Relaxed structures from a DFT study of an adlayer of SiH3 on Ru(10-15)

They can include metastable forms and reference structures, such as a clean host or a free molecule. Learned potentials proposed many of the starting structures, and made any amorphous part.

A slab (H18Ru80Si6), relaxed in rev-vdW-DF2 with the first 40 atoms held:
104
Lattice="12.5651 0 0 -1.1695 10.7792 0 0 0 22.5" pbc="T T F"
Ru 6.883 0.747 6
Ru 6.591 3.442 6
Ru 6.299 6.136 6
Ru 6.006 8.831 6
Ru 0.308 0.034 6.134
Ru 0.016 2.728 6.134
Ru -0.276 5.423 6.134
Ru -0.569 8.118 6.134
Ru 4.544 1.856 6.804
Ru 4.252 4.551 6.804
Ru 3.96 7.246 6.804
Ru 3.667 9.941 6.804
Ru 10.535 1.143 6.937
Ru 10.242 3.838 6.937
Ru 9.95 6.533 6.937
Ru 9.657 9.227 6.937
Ru 2.498 0.271 7.607
Ru 2.205 2.966 7.607
Ru 1.913 5.661 7.607
Ru 1.621 8.355 7.607
Ru 8.196 2.252 7.741
Ru 7.903 4.947 7.741
Ru 7.611 7.642 7.741
Ru 7.318 10.337 7.741
Ru 0.159 1.381 8.411
Ru -0.134 4.075 8.411
Ru -0.426 6.77 8.411
Ru -0.718 9.465 8.411
Ru 6.149 0.667 8.544
Ru 5.857 3.362 8.544
Ru 5.564 6.057 8.544
Ru 5.272 8.752 8.544
Ru 10.385 2.49 9.214
Ru 10.092 5.185 9.214
Ru 9.8 7.88 9.214
Ru 9.508 10.574 9.214
Ru 3.81 1.777 9.348
Ru 3.518 4.471 9.348
Ru 3.225 7.166 9.348
Ru 2.933 9.861 9.348
Ru 8.316 0.921 9.997
Ru 8.052 3.597 9.99
Ru 7.74 6.295 10.025
Ru 7.443 8.98 9.979
Ru 1.734 0.179 10.13
Ru 1.475 2.881 10.129
Ru 1.17 5.572 10.11
Ru 0.883 8.279 10.137
Ru 5.993 2.024 10.784
Ru 5.708 4.713 10.788
Ru 5.395 7.405 10.817
Ru 5.106 10.093 10.786
Ru 11.974 1.291 10.94
Ru 11.682 3.997 10.933
Ru 11.389 6.66 10.905
Ru 11.094 9.394 10.923
Ru 3.894 0.429 11.546
Ru 3.609 3.125 11.62
Ru 3.329 5.835 11.575
Ru 3.034 8.522 11.624
Ru 8.734 10.495 11.634
Ru 9.013 7.791 11.724
Ru 9.62 2.403 11.773
Ru 9.335 5.134 11.761
Ru 1.568 1.55 12.424
Ru 1.271 4.213 12.394
Ru 0.955 6.897 12.415
Ru 7.264 3.534 12.541
Ru 6.963 6.203 12.486
Ru 6.742 8.891 12.533
Ru 0.7 9.628 12.48
Ru 7.531 0.806 12.569
H 9.033 3.721 13.04
Ru 11.825 2.675 13.098
Ru 11.544 5.307 13.106
Ru 11.11 7.905 13.133
Ru 10.789 10.775 13.197
Ru 5.171 1.913 13.298
Ru 4.889 4.632 13.3
Ru 4.319 10.029 13.29
Ru 4.673 7.336 13.391
H 1.123 2.85 13.688
Si 2.662 5.805 13.944
Si 8.193 10.49 13.933
Si 3.338 0.225 13.97
H 1.196 6.998 14.063
H 7.447 8.871 14.086
H 7.944 0.827 14.208
H 3.325 7.36 14.389
Si -0.381 9.432 14.583
Si 6.401 3.416 14.72
H 11.28 7.849 14.827
H 12.224 0.016 14.886
H 5.406 7.276 14.939
H 5.516 1.934 14.991
H 5.158 4.609 15.008
Si 4.848 8.916 15.317
H 2.953 0.431 15.413
H 2.341 5.503 15.378
H 8.311 10.509 15.425
H 0.131 9.407 15.985
H 6.987 3.467 16.093
H 6.108 9.215 16.076
H 3.814 8.665 16.378

A slab (H21Ru80Si7), relaxed in rev-vdW-DF2 with the first 40 atoms held:
108
Lattice="12.5651 0 0 -1.1695 10.7792 0 0 0 22.5" pbc="T T F"
Ru 6.883 0.747 6
Ru 6.591 3.442 6
Ru 6.299 6.136 6
Ru 6.006 8.831 6
Ru 0.308 0.034 6.134
Ru 0.016 2.728 6.134
Ru -0.276 5.423 6.134
Ru -0.569 8.118 6.134
Ru 4.544 1.856 6.804
Ru 4.252 4.551 6.804
Ru 3.96 7.246 6.804
Ru 3.667 9.941 6.804
Ru 10.535 1.143 6.937
Ru 10.242 3.838 6.937
Ru 9.95 6.533 6.937
Ru 9.657 9.227 6.937
Ru 2.498 0.271 7.607
Ru 2.205 2.966 7.607
Ru 1.913 5.661 7.607
Ru 1.621 8.355 7.607
Ru 8.196 2.252 7.741
Ru 7.903 4.947 7.741
Ru 7.611 7.642 7.741
Ru 7.318 10.337 7.741
Ru 0.159 1.381 8.411
Ru -0.134 4.075 8.411
Ru -0.426 6.77 8.411
Ru -0.718 9.465 8.411
Ru 6.149 0.667 8.544
Ru 5.857 3.362 8.544
Ru 5.564 6.057 8.544
Ru 5.272 8.752 8.544
Ru 10.385 2.49 9.214
Ru 10.092 5.185 9.214
Ru 9.8 7.88 9.214
Ru 9.508 10.574 9.214
Ru 3.81 1.777 9.348
Ru 3.518 4.471 9.348
Ru 3.225 7.166 9.348
Ru 2.933 9.861 9.348
Ru 8.317 0.921 9.994
Ru 8.046 3.597 9.98
Ru 7.742 6.293 10.025
Ru 7.448 8.982 9.981
Ru 1.739 0.178 10.122
Ru 1.473 2.897 10.138
Ru 1.169 5.567 10.126
Ru 0.884 8.285 10.132
Ru 5.976 2.018 10.783
Ru 5.708 4.712 10.793
Ru 5.396 7.405 10.817
Ru 5.108 10.096 10.785
Ru 11.99 1.273 10.922
Ru 11.684 3.996 10.921
Ru 11.402 6.68 10.899
Ru 11.099 9.398 10.936
Ru 3.896 0.431 11.545
Ru 3.615 3.11 11.636
Ru 3.33 5.835 11.581
Ru 3.032 8.514 11.62
Ru 8.743 10.498 11.63
Ru 9.608 2.424 11.724
Ru 9.331 5.103 11.722
Ru 9.022 7.786 11.723
Ru 1.56 1.548 12.415
Ru 0.961 6.933 12.394
Ru 7.316 3.553 12.521
Ru 1.267 4.219 12.475
Ru 6.969 6.214 12.479
Ru 6.737 8.904 12.531
Ru 0.695 9.618 12.472
Ru 7.557 0.801 12.556
Ru 11.695 2.564 13.131
Ru 11.433 5.375 13.143
Ru 11.123 7.939 13.129
Ru 10.799 10.746 13.201
Ru 5.248 1.925 13.348
Ru 4.924 4.657 13.298
Ru 4.329 10.047 13.268
Ru 4.676 7.354 13.381
Si 2.679 5.789 13.943
Si 8.22 10.501 13.938
Si 3.307 0.499 13.97
H 1.237 7.036 14.038
H 1.875 1.718 14.05
H 7.998 3.875 14.061
H 7.451 8.894 14.083
H 7.966 0.828 14.198
H 3.307 7.445 14.31
Si 0.218 4.025 14.613
Si -0.341 9.412 14.601
H 4.227 2.009 14.662
Si 6.415 3.368 14.746
H 11.741 2.593 14.845
H 11.22 7.946 14.841
H 5.448 4.797 14.944
H 11.655 5.325 14.873
H 11.063 10.704 14.902
H 5.368 7.307 14.955
Si 4.876 8.953 15.301
H 2.995 0.261 15.421
H 2.44 5.665 15.422
H 8.32 10.511 15.432
H 0.742 3.997 16.01
H 0.192 9.379 15.995
H 6.928 3.381 16.148
H 6.131 9.222 16.078
H 3.808 8.755 16.341

A slab (H21Ru80Si7), relaxed in rev-vdW-DF2 with the first 40 atoms held:
108
Lattice="12.5651 0 0 -1.1695 10.7792 0 0 0 22.5" pbc="T T F"
Ru 6.883 0.747 6
Ru 6.591 3.442 6
Ru 6.299 6.136 6
Ru 6.006 8.831 6
Ru 0.308 0.034 6.134
Ru 0.016 2.728 6.134
Ru -0.276 5.423 6.134
Ru -0.569 8.118 6.134
Ru 4.544 1.856 6.804
Ru 4.252 4.551 6.804
Ru 3.96 7.246 6.804
Ru 3.667 9.941 6.804
Ru 10.535 1.143 6.937
Ru 10.242 3.838 6.937
Ru 9.95 6.533 6.937
Ru 9.657 9.227 6.937
Ru 2.498 0.271 7.607
Ru 2.205 2.966 7.607
Ru 1.913 5.661 7.607
Ru 1.621 8.355 7.607
Ru 8.196 2.252 7.741
Ru 7.903 4.947 7.741
Ru 7.611 7.642 7.741
Ru 7.318 10.337 7.741
Ru 0.159 1.381 8.411
Ru -0.134 4.075 8.411
Ru -0.426 6.77 8.411
Ru -0.718 9.465 8.411
Ru 6.149 0.667 8.544
Ru 5.857 3.362 8.544
Ru 5.564 6.057 8.544
Ru 5.272 8.752 8.544
Ru 10.385 2.49 9.214
Ru 10.092 5.185 9.214
Ru 9.8 7.88 9.214
Ru 9.508 10.574 9.214
Ru 3.81 1.777 9.348
Ru 3.518 4.471 9.348
Ru 3.225 7.166 9.348
Ru 2.933 9.861 9.348
Ru 8.333 0.909 9.998
Ru 8.024 3.584 10.001
Ru 7.734 6.308 9.987
Ru 7.455 8.983 10.016
Ru 1.755 0.199 10.128
Ru 1.465 2.874 10.125
Ru 1.176 5.592 10.131
Ru 0.869 8.265 10.124
Ru 5.986 2.017 10.798
Ru 5.675 4.712 10.839
Ru 5.411 7.393 10.778
Ru 5.114 10.105 10.799
Ru 11.978 1.306 10.913
Ru 11.683 4.007 10.923
Ru 11.392 6.683 10.938
Ru 11.106 9.373 10.9
Ru 3.895 0.412 11.62
Ru 3.647 3.142 11.582
Ru 9.319 5.107 11.615
Ru 3.324 5.796 11.612
Ru 3.041 8.539 11.564
Ru 9.628 2.385 11.722
Ru 9.05 7.814 11.722
Ru 8.713 10.493 11.732
Ru 1.249 4.24 12.395
Ru 0.673 9.636 12.388
Ru 7.583 0.801 12.467
Ru 1.554 1.529 12.453
Ru 7.353 3.487 12.549
Ru 7.041 6.253 12.547
Ru 1.007 6.923 12.478
Ru 6.667 8.923 12.476
Ru 10.827 10.649 13.113
Ru 11.721 2.672 13.15
Ru 11.363 5.267 13.187
Ru 11.15 8.085 13.154
Ru 4.679 7.406 13.288
Ru 4.399 10.009 13.257
Ru 5.281 1.885 13.358
Ru 4.982 4.644 13.478
Si 2.95 3.091 13.902
Si 8.814 5.029 13.928
Si 2.375 8.442 13.914
H 8.161 3.301 14.015
H 1.537 4.349 14.036
H 1.095 9.832 13.998
H 4.559 0.479 14.123
H 7.715 6.529 14.066
H 3.632 4.787 14.394
Si 0.526 1.319 14.603
Si -0.028 6.735 14.603
H 6.102 1.687 14.836
H 5.178 7.901 14.837
H 10.926 10.645 14.829
H 11.949 2.606 14.877
H 11.516 5.264 14.873
H 11.429 8.064 14.87
Si 5.735 3.312 15.328
Si 5.157 6.181 15.319
H 2.725 2.935 15.378
H 8.825 5.045 15.423
H 2.226 8.518 15.411
H 1.062 1.29 15.995
H 7.052 3.485 16.017
H 0.492 6.718 16.003
H 6.413 6.29 16.131
H 4.05 6.21 16.335
H 4.761 3.099 16.454

A slab (H21Ru80Si7), relaxed in rev-vdW-DF2 with the first 40 atoms held:
108
Lattice="12.5651 0 0 -1.1695 10.7792 0 0 0 22.5" pbc="T T F"
Ru 6.883 0.747 6
Ru 6.591 3.442 6
Ru 6.299 6.136 6
Ru 6.006 8.831 6
Ru 0.308 0.034 6.134
Ru 0.016 2.728 6.134
Ru -0.276 5.423 6.134
Ru -0.569 8.118 6.134
Ru 4.544 1.856 6.804
Ru 4.252 4.551 6.804
Ru 3.96 7.246 6.804
Ru 3.667 9.941 6.804
Ru 10.535 1.143 6.937
Ru 10.242 3.838 6.937
Ru 9.95 6.533 6.937
Ru 9.657 9.227 6.937
Ru 2.498 0.271 7.607
Ru 2.205 2.966 7.607
Ru 1.913 5.661 7.607
Ru 1.621 8.355 7.607
Ru 8.196 2.252 7.741
Ru 7.903 4.947 7.741
Ru 7.611 7.642 7.741
Ru 7.318 10.337 7.741
Ru 0.159 1.381 8.411
Ru -0.134 4.075 8.411
Ru -0.426 6.77 8.411
Ru -0.718 9.465 8.411
Ru 6.149 0.667 8.544
Ru 5.857 3.362 8.544
Ru 5.564 6.057 8.544
Ru 5.272 8.752 8.544
Ru 10.385 2.49 9.214
Ru 10.092 5.185 9.214
Ru 9.8 7.88 9.214
Ru 9.508 10.574 9.214
Ru 3.81 1.777 9.348
Ru 3.518 4.471 9.348
Ru 3.225 7.166 9.348
Ru 2.933 9.861 9.348
Ru 8.33 0.913 9.993
Ru 8.028 3.579 10.003
Ru 7.734 6.311 9.989
Ru 7.449 8.974 10.008
Ru 1.756 0.193 10.115
Ru 1.462 2.89 10.122
Ru 1.173 5.585 10.137
Ru 0.871 8.265 10.116
Ru 6.001 2.017 10.785
Ru 5.706 4.711 10.806
Ru 5.406 7.396 10.796
Ru 5.093 10.099 10.789
Ru 11.977 1.294 10.935
Ru 11.695 4.005 10.917
Ru 11.395 6.688 10.94
Ru 11.097 9.389 10.932
Ru 3.911 0.399 11.622
Ru 3.602 3.137 11.623
Ru 9.307 5.099 11.637
Ru 3.314 5.782 11.629
Ru 3.044 8.537 11.574
Ru 9.638 2.411 11.723
Ru 9.055 7.787 11.74
Ru 8.738 10.496 11.663
Ru 1.288 4.22 12.347
Ru 1.579 1.542 12.379
Ru 0.666 9.628 12.399
Ru 7.575 0.837 12.534
Ru 6.992 6.222 12.54
Ru 1.002 6.92 12.467
Ru 6.668 8.893 12.549
Ru 7.253 3.503 12.552
Ru 11.808 2.698 13.153
Ru 11.394 5.256 13.178
Ru 11.155 8.068 13.169
Ru 10.858 10.686 13.18
Ru 5.208 1.887 13.264
Ru 4.9 4.625 13.348
Ru 4.6 7.342 13.306
Ru 4.362 10.036 13.322
Si 8.778 5.002 13.936
Si 8.116 10.392 13.932
Si 2.407 8.617 13.964
H 0.981 9.794 14.035
H 7.587 6.309 14.136
H 8.086 0.925 14.161
H 7.805 3.534 14.167
H 7.164 8.909 14.184
H 3.157 10.251 14.462
Si 0.68 1.436 14.573
Si 0.002 6.7 14.601
H 5.664 1.569 14.883
H 11.98 2.636 14.874
H 11.558 5.231 14.866
H 4.968 7.741 14.922
H 11.435 8.036 14.878
H 11.142 10.754 14.881
Si 5.148 3.207 15.297
Si 4.964 6.028 15.315
H 8.916 5.033 15.426
H 2.138 8.406 15.428
H 8.361 10.432 15.406
H 1.278 1.501 15.941
H 0.517 6.697 16.003
H 3.934 2.911 16.135
H 6.188 6.134 16.174
H 6.278 3.371 16.269
H 3.809 5.99 16.28

A slab (H21Ru80Si7), relaxed in rev-vdW-DF2 with the first 40 atoms held:
108
Lattice="12.5651 0 0 -1.1695 10.7792 0 0 0 22.5" pbc="T T F"
Ru 6.883 0.747 6
Ru 6.591 3.442 6
Ru 6.299 6.136 6
Ru 6.006 8.831 6
Ru 0.308 0.034 6.134
Ru 0.016 2.728 6.134
Ru -0.276 5.423 6.134
Ru -0.569 8.118 6.134
Ru 4.544 1.856 6.804
Ru 4.252 4.551 6.804
Ru 3.96 7.246 6.804
Ru 3.667 9.941 6.804
Ru 10.535 1.143 6.937
Ru 10.242 3.838 6.937
Ru 9.95 6.533 6.937
Ru 9.657 9.227 6.937
Ru 2.498 0.271 7.607
Ru 2.205 2.966 7.607
Ru 1.913 5.661 7.607
Ru 1.621 8.355 7.607
Ru 8.196 2.252 7.741
Ru 7.903 4.947 7.741
Ru 7.611 7.642 7.741
Ru 7.318 10.337 7.741
Ru 0.159 1.381 8.411
Ru -0.134 4.075 8.411
Ru -0.426 6.77 8.411
Ru -0.718 9.465 8.411
Ru 6.149 0.667 8.544
Ru 5.857 3.362 8.544
Ru 5.564 6.057 8.544
Ru 5.272 8.752 8.544
Ru 10.385 2.49 9.214
Ru 10.092 5.185 9.214
Ru 9.8 7.88 9.214
Ru 9.508 10.574 9.214
Ru 3.81 1.777 9.348
Ru 3.518 4.471 9.348
Ru 3.225 7.166 9.348
Ru 2.933 9.861 9.348
Ru 8.3 0.925 9.996
Ru 8.044 3.605 9.981
Ru 7.748 6.295 10.01
Ru 7.444 8.974 9.985
Ru 1.744 0.175 10.132
Ru 1.46 2.889 10.127
Ru 1.171 5.565 10.127
Ru 0.884 8.288 10.133
Ru 5.972 2.02 10.787
Ru 5.681 4.71 10.787
Ru 5.392 7.417 10.836
Ru 5.127 10.1 10.796
Ru 11.994 1.265 10.923
Ru 11.683 3.995 10.917
Ru 11.403 6.681 10.897
Ru 11.104 9.4 10.939
Ru 3.919 0.453 11.562
Ru 3.592 3.113 11.612
Ru 3.337 5.833 11.576
Ru 3.03 8.509 11.623
Ru 8.727 10.506 11.611
Ru 9.6 2.42 11.734
Ru 9.349 5.101 11.704
Ru 9.045 7.793 11.716
Ru 1.558 1.556 12.414
Ru 0.961 6.929 12.39
Ru 7.346 3.498 12.512
Ru 1.261 4.212 12.46
Ru 7.017 6.242 12.522
Ru 6.757 8.93 12.544
Ru 0.718 9.617 12.494
Ru 7.564 0.819 12.551
Ru 11.696 2.562 13.13
Ru 11.437 5.375 13.142
Ru 11.144 7.94 13.132
Ru 10.772 10.739 13.213
Ru 5.244 1.939 13.29
Ru 4.922 4.601 13.3
Ru 4.366 10.052 13.301
Ru 4.661 7.343 13.402
Si 3.271 0.424 13.932
Si 2.705 5.763 13.932
Si 8.309 10.59 13.933
H 1.92 1.762 14.032
H 1.241 7.015 14.033
H 6.416 0.686 14.101
H 8.067 3.54 14.062
H 7.765 6.357 14.057
H 7.594 8.985 14.072
H 3.271 7.498 14.268
H 4.661 3.258 14.42
Si 6.927 4.848 14.477
Si 0.222 4.029 14.608
Si -0.343 9.438 14.608
H 11.757 2.595 14.843
H 11.249 7.94 14.842
H 11.643 5.323 14.871
H 10.998 10.704 14.909
H 5.279 7.22 15.005
Si 4.921 8.902 15.309
H 9.23 0.118 15.379
H 3.071 0.411 15.425
H 2.457 5.629 15.408
H 7.38 4.878 15.901
H 0.744 4.005 16.006
H 0.162 9.428 16.013
H 6.196 9.15 16.056
H 3.857 8.781 16.364

A slab (H24Ru80Si8), relaxed in rev-vdW-DF2 with the first 40 atoms held:
112
Lattice="12.5651 0 0 -1.1695 10.7792 0 0 0 22.5" pbc="T T F"
Ru 6.883 0.747 6
Ru 6.591 3.442 6
Ru 6.299 6.136 6
Ru 6.006 8.831 6
Ru 0.308 0.034 6.134
Ru 0.016 2.728 6.134
Ru -0.276 5.423 6.134
Ru -0.569 8.118 6.134
Ru 4.544 1.856 6.804
Ru 4.252 4.551 6.804
Ru 3.96 7.246 6.804
Ru 3.667 9.941 6.804
Ru 10.535 1.143 6.937
Ru 10.242 3.838 6.937
Ru 9.95 6.533 6.937
Ru 9.657 9.227 6.937
Ru 2.498 0.271 7.607
Ru 2.205 2.966 7.607
Ru 1.913 5.661 7.607
Ru 1.621 8.355 7.607
Ru 8.196 2.252 7.741
Ru 7.903 4.947 7.741
Ru 7.611 7.642 7.741
Ru 7.318 10.337 7.741
Ru 0.159 1.381 8.411
Ru -0.134 4.075 8.411
Ru -0.426 6.77 8.411
Ru -0.718 9.465 8.411
Ru 6.149 0.667 8.544
Ru 5.857 3.362 8.544
Ru 5.564 6.057 8.544
Ru 5.272 8.752 8.544
Ru 10.385 2.49 9.214
Ru 10.092 5.185 9.214
Ru 9.8 7.88 9.214
Ru 9.508 10.574 9.214
Ru 3.81 1.777 9.348
Ru 3.518 4.471 9.348
Ru 3.225 7.166 9.348
Ru 2.933 9.861 9.348
Ru 8.32 0.92 9.981
Ru 8.023 3.579 10.003
Ru 7.73 6.309 9.989
Ru 7.443 8.969 9.994
Ru 1.754 0.199 10.131
Ru 1.465 2.877 10.125
Ru 1.178 5.592 10.134
Ru 0.868 8.266 10.123
Ru 5.985 2.017 10.813
Ru 5.409 7.387 10.791
Ru 5.099 10.104 10.809
Ru 11.973 1.293 10.925
Ru 11.684 4.007 10.922
Ru 5.683 4.709 10.851
Ru 11.394 6.685 10.938
Ru 11.099 9.389 10.92
Ru 3.894 0.404 11.621
Ru 3.636 3.137 11.587
Ru 9.312 5.107 11.616
Ru 3.318 5.796 11.618
Ru 3.038 8.539 11.56
Ru 8.719 10.493 11.631
Ru 9.632 2.399 11.725
Ru 9.054 7.798 11.722
Ru 1.246 4.239 12.399
Ru 0.66 9.635 12.401
Ru 7.604 0.831 12.536
Ru 1.545 1.529 12.454
Ru 7.328 3.501 12.545
Ru 7.025 6.229 12.548
Ru 1.002 6.927 12.484
Ru 6.682 8.894 12.538
Ru 11.716 2.68 13.16
Ru 11.367 5.266 13.185
Ru 11.145 8.072 13.167
Ru 10.77 10.645 13.176
Ru 4.638 7.38 13.294
Ru 4.341 9.993 13.29
Ru 5.239 1.885 13.366
Ru 4.965 4.639 13.482
Si 2.938 3.064 13.915
Si 8.855 5.022 13.939
Si 2.368 8.496 13.927
Si 8.175 10.365 13.942
H 1.533 4.354 14.037
H 1.044 9.828 14.018
H 4.507 0.465 14.117
H 8.084 3.422 14.062
H 7.694 6.404 14.095
H 8.155 0.896 14.152
H 7.183 8.904 14.167
H 3.602 4.783 14.377
Si 0.544 1.323 14.596
Si -0.025 6.729 14.608
H 5.981 1.692 14.892
H 11.965 2.635 14.876
H 11.536 5.252 14.87
H 5.053 7.863 14.875
H 11.389 8.031 14.884
H 10.961 10.616 14.86
Si 5.705 3.318 15.346
Si 5.14 6.163 15.331
H 2.704 2.954 15.395
H 8.874 5.044 15.437
H 2.199 8.511 15.425
H 8.325 10.383 15.432
H 1.066 1.308 15.994
H 7.03 3.468 16.026
H 0.491 6.714 16.01
H 6.404 6.305 16.128
H 4.046 6.161 16.361
H 4.733 3.138 16.478

A slab (H24Ru80Si8), relaxed in rev-vdW-DF2 with the first 40 atoms held:
112
Lattice="12.5651 0 0 -1.1695 10.7792 0 0 0 22.5" pbc="T T F"
Ru 6.883 0.747 6
Ru 6.591 3.442 6
Ru 6.299 6.136 6
Ru 6.006 8.831 6
Ru 0.308 0.034 6.134
Ru 0.016 2.728 6.134
Ru -0.276 5.423 6.134
Ru -0.569 8.118 6.134
Ru 4.544 1.856 6.804
Ru 4.252 4.551 6.804
Ru 3.96 7.246 6.804
Ru 3.667 9.941 6.804
Ru 10.535 1.143 6.937
Ru 10.242 3.838 6.937
Ru 9.95 6.533 6.937
Ru 9.657 9.227 6.937
Ru 2.498 0.271 7.607
Ru 2.205 2.966 7.607
Ru 1.913 5.661 7.607
Ru 1.621 8.355 7.607
Ru 8.196 2.252 7.741
Ru 7.903 4.947 7.741
Ru 7.611 7.642 7.741
Ru 7.318 10.337 7.741
Ru 0.159 1.381 8.411
Ru -0.134 4.075 8.411
Ru -0.426 6.77 8.411
Ru -0.718 9.465 8.411
Ru 6.149 0.667 8.544
Ru 5.857 3.362 8.544
Ru 5.564 6.057 8.544
Ru 5.272 8.752 8.544
Ru 10.385 2.49 9.214
Ru 10.092 5.185 9.214
Ru 9.8 7.88 9.214
Ru 9.508 10.574 9.214
Ru 3.81 1.777 9.348
Ru 3.518 4.471 9.348
Ru 3.225 7.166 9.348
Ru 2.933 9.861 9.348
Ru 8.333 0.904 9.979
Ru 8.019 3.583 9.996
Ru 7.73 6.309 9.988
Ru 7.449 8.987 10.006
Ru 1.759 0.202 10.126
Ru 1.462 2.876 10.123
Ru 1.177 5.594 10.133
Ru 0.872 8.266 10.125
Ru 5.989 2.015 10.802
Ru 5.681 4.71 10.842
Ru 5.405 7.392 10.797
Ru 5.108 10.106 10.773
Ru 11.975 1.306 10.913
Ru 11.691 4.014 10.918
Ru 11.402 6.679 10.936
Ru 11.11 9.373 10.897
Ru 3.887 0.416 11.622
Ru 3.639 3.133 11.578
Ru 9.309 5.107 11.617
Ru 3.321 5.798 11.622
Ru 3.039 8.521 11.566
Ru 9.627 2.389 11.72
Ru 9.042 7.815 11.725
Ru 8.733 10.494 11.706
Ru 1.25 4.243 12.4
Ru 0.666 9.64 12.398
Ru 7.635 0.882 12.51
Ru 1.545 1.529 12.462
Ru 7.309 3.501 12.532
Ru 7.016 6.226 12.548
Ru 1.015 6.932 12.493
Ru 6.709 8.862 12.522
Ru 11.708 2.677 13.145
Ru 11.144 8.079 13.149
Ru 10.821 10.644 13.115
Ru 11.361 5.267 13.186
Ru 5.192 1.886 13.321
Ru 4.614 7.335 13.295
Ru 4.252 10.031 13.347
Ru 4.97 4.631 13.483
Si 2.926 3.057 13.907
Si 8.853 5.022 13.939
H 8.373 1.065 14.012
H 1.507 4.361 14.039
Si 2.358 8.558 13.962
H 0.991 9.838 14.03
H 8.055 3.452 14.058
H 7.674 6.382 14.101
H 7.367 8.833 14.088
H 3.603 4.76 14.378
Si 6.349 10.266 14.42
Si 0.494 1.322 14.605
Si -0.038 6.737 14.607
H 10.869 10.645 14.829
H 11.901 2.604 14.874
H 11.518 5.261 14.872
H 5.021 7.699 14.926
H 11.395 8.053 14.87
H 5.486 1.536 14.981
H 4.569 10.033 14.992
Si 5.667 3.219 15.328
H 2.696 2.95 15.389
H 8.86 5.037 15.439
Si 5.152 6.073 15.367
H 2.135 8.448 15.446
H 6.809 10.351 15.836
H 1.02 1.293 16.002
H 7.019 3.214 15.97
H 0.474 6.721 16.01
H 6.423 6.228 16.151
H 4.064 6.059 16.4
H 4.714 3.189 16.491

A slab (H24Ru80Si8), relaxed in rev-vdW-DF2 with the first 40 atoms held:
112
Lattice="12.5651 0 0 -1.1695 10.7792 0 0 0 22.5" pbc="T T F"
Ru 6.883 0.747 6
Ru 6.591 3.442 6
Ru 6.299 6.136 6
Ru 6.006 8.831 6
Ru 0.308 0.034 6.134
Ru 0.016 2.728 6.134
Ru -0.276 5.423 6.134
Ru -0.569 8.118 6.134
Ru 4.544 1.856 6.804
Ru 4.252 4.551 6.804
Ru 3.96 7.246 6.804
Ru 3.667 9.941 6.804
Ru 10.535 1.143 6.937
Ru 10.242 3.838 6.937
Ru 9.95 6.533 6.937
Ru 9.657 9.227 6.937
Ru 2.498 0.271 7.607
Ru 2.205 2.966 7.607
Ru 1.913 5.661 7.607
Ru 1.621 8.355 7.607
Ru 8.196 2.252 7.741
Ru 7.903 4.947 7.741
Ru 7.611 7.642 7.741
Ru 7.318 10.337 7.741
Ru 0.159 1.381 8.411
Ru -0.134 4.075 8.411
Ru -0.426 6.77 8.411
Ru -0.718 9.465 8.411
Ru 6.149 0.667 8.544
Ru 5.857 3.362 8.544
Ru 5.564 6.057 8.544
Ru 5.272 8.752 8.544
Ru 10.385 2.49 9.214
Ru 10.092 5.185 9.214
Ru 9.8 7.88 9.214
Ru 9.508 10.574 9.214
Ru 3.81 1.777 9.348
Ru 3.518 4.471 9.348
Ru 3.225 7.166 9.348
Ru 2.933 9.861 9.348
Ru 8.345 0.91 10.001
Ru 8.025 3.578 10
Ru 7.73 6.31 9.985
Ru 7.453 8.978 10.014
Ru 1.764 0.202 10.127
Ru 1.465 2.877 10.121
Ru 1.179 5.596 10.128
Ru 0.877 8.267 10.122
Ru 5.984 2.025 10.792
Ru 5.681 4.71 10.838
Ru 5.389 7.374 10.761
Ru 5.091 10.104 10.774
Ru 11.985 1.298 10.938
Ru 11.686 4.006 10.92
Ru 11.398 6.688 10.929
Ru 11.107 9.402 10.918
Ru 3.92 0.403 11.617
Ru 3.648 3.147 11.577
Ru 9.309 5.106 11.615
Ru 3.32 5.797 11.618
Ru 3.052 8.538 11.578
Ru 9.646 2.413 11.714
Ru 9.057 7.792 11.735
Ru 8.717 10.481 11.76
Ru 1.25 4.253 12.391
Ru 0.692 9.625 12.391
Ru 7.568 0.879 12.52
Ru 1.596 1.554 12.458
Ru 7.306 3.511 12.534
Ru 7.035 6.255 12.546
Ru 0.997 6.933 12.46
Ru 6.621 8.876 12.477
Ru 11.155 8.074 13.144
Ru 11.762 2.684 13.158
Ru 11.359 5.271 13.178
Ru 10.97 10.686 13.173
Ru 5.225 1.902 13.316
Ru 4.636 7.372 13.291
Ru 4.382 10.052 13.322
Ru 4.978 4.657 13.497
H 9.238 10.67 13.55
Si 2.937 3.167 13.909
Si 8.813 5.088 13.927
H 8.08 3.48 14.049
H 1.544 4.413 14.027
H 7.721 6.618 14.035
Si 2.437 8.647 13.968
H 1.016 9.794 14.031
H 8.19 1.135 14.099
Si 7.572 10.252 14.061
H 3.631 4.857 14.407
H 3.213 10.246 14.514
Si 0.609 1.402 14.631
Si -0.014 6.726 14.592
H 5.73 1.543 14.92
H 11.967 2.651 14.885
H 11.526 5.267 14.866
H 5.11 7.825 14.874
H 11.444 8.061 14.861
H 11.045 10.692 14.877
Si 5.692 3.238 15.326
Si 5.229 6.156 15.341
H 2.713 3.027 15.388
H 8.818 5.142 15.424
H 2.17 8.385 15.424
H 8.004 10.263 15.493
H 1.138 1.417 16.025
H 7.034 3.305 15.988
H 0.516 6.706 15.989
H 6.513 6.305 16.101
H 4.164 6.163 16.4
H 4.726 3.123 16.473
